Relaxed structures: Sc2ZrAs2S2

Superlattices of Sc2ZrAs2S2 and Sc2ZrAs2Se2 were built with (001) interfaces. Each has n planes of S and then n of Se, and n was varied. Indices refer to the conventional cell of the ordered crystal (Pmmm). On the tetragonal axes of the simpler crystal in which S and As aren't told apart, (001) is of the type {001}. Each stands free: its atoms and lattice relaxed, so the two kinds of layer share one in-plane lattice. The two pure crystals are given unstrained, in the same structure.

Sc2ZrAs2S2 (Pmmm), relaxed in PBE (CP2K):
{"group": "Pmmm", "cell": {"a": 5.23, "b": 5.341, "c": 5.377}, "sites": [["As", "1d", 0.5, 0, 0.5], ["As", "1f", 0.5, 0.5, 0], ["S", "1a", 0, 0, 0], ["S", "1g", 0, 0.5, 0.5], ["Sc", "1c", 0, 0, 0.5], ["Sc", "1h", 0.5, 0.5, 0.5], ["Zr", "1b", 0.5, 0, 0]]}

Sc2ZrAs2SeS (Pmmm), 1 + 1 superlattice, relaxed in PBE (CP2K):
{"group": "Pmmm", "cell": {"a": 5.321, "b": 5.349, "c": 5.457}, "sites": [["As", "1f", 0.5, 0.5, 0], ["As", "1g", 0, 0.5, 0.5], ["S", "1d", 0.5, 0, 0.5], ["Sc", "1c", 0, 0, 0.5], ["Sc", "1h", 0.5, 0.5, 0.5], ["Se", "1a", 0, 0, 0], ["Zr", "1e", 0, 0.5, 0]]}

Sc2ZrAs2SeS (Pmm2), 2 + 2 superlattice, relaxed in PBE (CP2K):
{"group": "Pmm2", "cell": {"a": 5.333, "b": 5.371, "c": 10.83}, "sites": [["As", "1c", 0.5, 0, 0.2505], ["As", "1c", 0.5, 0, 0.7495], ["As", "1d", 0.5, 0.5, 0], ["As", "1d", 0.5, 0.5, 0.5], ["S", "1a", 0, 0, 0.5004], ["S", "1b", 0, 0.5, 0.7463], ["Sc", "1a", 0, 0, 0.2631], ["Sc", "1a", 0, 0, 0.7379], ["Sc", "1d", 0.5, 0.5, 0.2514], ["Sc", "1d", 0.5, 0.5, 0.7486], ["Se", "1a", 0, 0, 0.9997], ["Se", "1b", 0, 0.5, 0.2528], ["Zr", "1c", 0.5, 0, 0.5003], ["Zr", "1c", 0.5, 0, 0.9996]]}

Sc2ZrAs2Se2 (Pmmm), relaxed in PBE (CP2K):
{"group": "Pmmm", "cell": {"a": 5.407, "b": 5.429, "c": 5.442}, "sites": [["As", "1f", 0.5, 0.5, 0], ["As", "1g", 0, 0.5, 0.5], ["Sc", "1c", 0, 0, 0.5], ["Sc", "1h", 0.5, 0.5, 0.5], ["Se", "1a", 0, 0, 0], ["Se", "1d", 0.5, 0, 0.5], ["Zr", "1e", 0, 0.5, 0]]}
